Relaxed structures: Fm-3m CdF2(111) on Cmcm InVO4(010)

6 cells of CdF2(111) on 2 of InVO4(010), with [1-21] along [001]; the film is strained by +0.8% and +0.5% in the plane and −0.7% along its normal. The learned potential PET-MAD placed the film on the substrate, for up to three pairs of terminations. DFT then relaxed up to 6 Å on each side of the interface, with the rest of the substrate held and the rest of the film rigid, and the same atoms of each slab alone.

The strained slab of Fm-3m CdF2(111) alone (36 Cd and 72 F atoms), relaxed in r2SCAN+rVV10:
108
Lattice="0 6.6208 0 -11.5021 0 0 0 0 30.24" pbc="T T F"
F -8.828 0.814 6.676
F -4.993 0.814 6.677
F -1.161 0.814 6.677
F -10.745 4.125 6.677
F -6.911 4.125 6.679
F -3.076 4.124 6.678
Cd -8.828 3.019 7.442
Cd -4.993 3.019 7.441
Cd -1.159 3.018 7.441
Cd -10.745 6.33 7.441
Cd -6.911 6.33 7.441
Cd -3.077 6.329 7.441
F -10.745 1.915 8.201
F -6.91 1.916 8.2
F -3.076 1.916 8.2
F -8.828 5.227 8.2
F -4.995 5.226 8.201
F -1.159 5.225 8.201
F -8.828 3.015 9.749
F -4.994 3.015 9.749
F -1.16 3.015 9.748
F -10.746 6.325 9.748
F -6.911 6.326 9.749
F -3.077 6.325 9.749
Cd -10.745 1.912 10.51
Cd -6.911 1.912 10.51
Cd -3.077 1.912 10.509
Cd -8.829 5.222 10.509
Cd -4.994 5.222 10.51
Cd -1.16 5.222 10.51
F -8.828 0.808 11.27
F -4.995 0.808 11.269
F -1.16 0.807 11.269
F -10.746 4.119 11.27
F -6.911 4.12 11.27
F -3.078 4.118 11.269
F -10.746 1.908 12.811
F -6.912 1.908 12.811
F -3.078 1.908 12.811
F -8.829 5.218 12.811
F -4.995 5.218 12.811
F -1.161 5.218 12.811
Cd -8.829 0.805 13.578
Cd -4.995 0.805 13.578
Cd -1.161 0.805 13.578
Cd -10.746 4.115 13.578
Cd -6.912 4.115 13.578
Cd -3.078 4.115 13.578
F -8.829 3.012 14.345
F -4.995 3.012 14.345
F -1.161 3.012 14.345
F -10.746 6.323 14.345
F -6.912 6.323 14.345
F -3.078 6.323 14.345
F -8.829 0.804 15.896
F -4.995 0.804 15.896
F -1.161 0.804 15.896
F -10.746 4.115 15.896
F -6.912 4.115 15.896
F -3.078 4.115 15.896
Cd -8.829 3.012 16.662
Cd -4.995 3.012 16.662
Cd -1.161 3.012 16.662
Cd -10.746 6.322 16.662
Cd -6.912 6.322 16.662
Cd -3.078 6.322 16.662
F -10.746 1.909 17.43
F -6.912 1.909 17.43
F -3.078 1.909 17.43
F -8.829 5.219 17.43
F -4.995 5.219 17.43
F -1.161 5.219 17.43
F -8.828 3.008 18.965
F -4.994 3.008 18.965
F -1.16 3.008 18.965
F -10.745 6.318 18.965
F -6.911 6.318 18.965
F -3.077 6.318 18.965
Cd -10.744 1.905 19.738
Cd -6.91 1.905 19.738
Cd -3.076 1.905 19.738
Cd -8.827 5.216 19.738
Cd -4.993 5.216 19.738
Cd -1.159 5.216 19.738
F -8.826 0.803 20.487
F -4.992 0.803 20.487
F -1.158 0.803 20.487
F -10.743 4.114 20.487
F -6.909 4.114 20.487
F -3.075 4.114 20.487
F -10.745 1.904 22.031
F -6.911 1.904 22.031
F -3.077 1.904 22.031
F -8.828 5.214 22.031
F -4.994 5.214 22.031
F -1.16 5.214 22.031
Cd -8.826 0.801 22.813
Cd -4.992 0.801 22.813
Cd -1.158 0.801 22.813
Cd -10.743 4.111 22.813
Cd -6.909 4.111 22.813
Cd -3.075 4.111 22.813
F -8.828 3.008 23.578
F -4.994 3.008 23.578
F -1.16 3.008 23.578
F -10.745 6.318 23.578
F -6.911 6.318 23.578
F -3.077 6.318 23.578
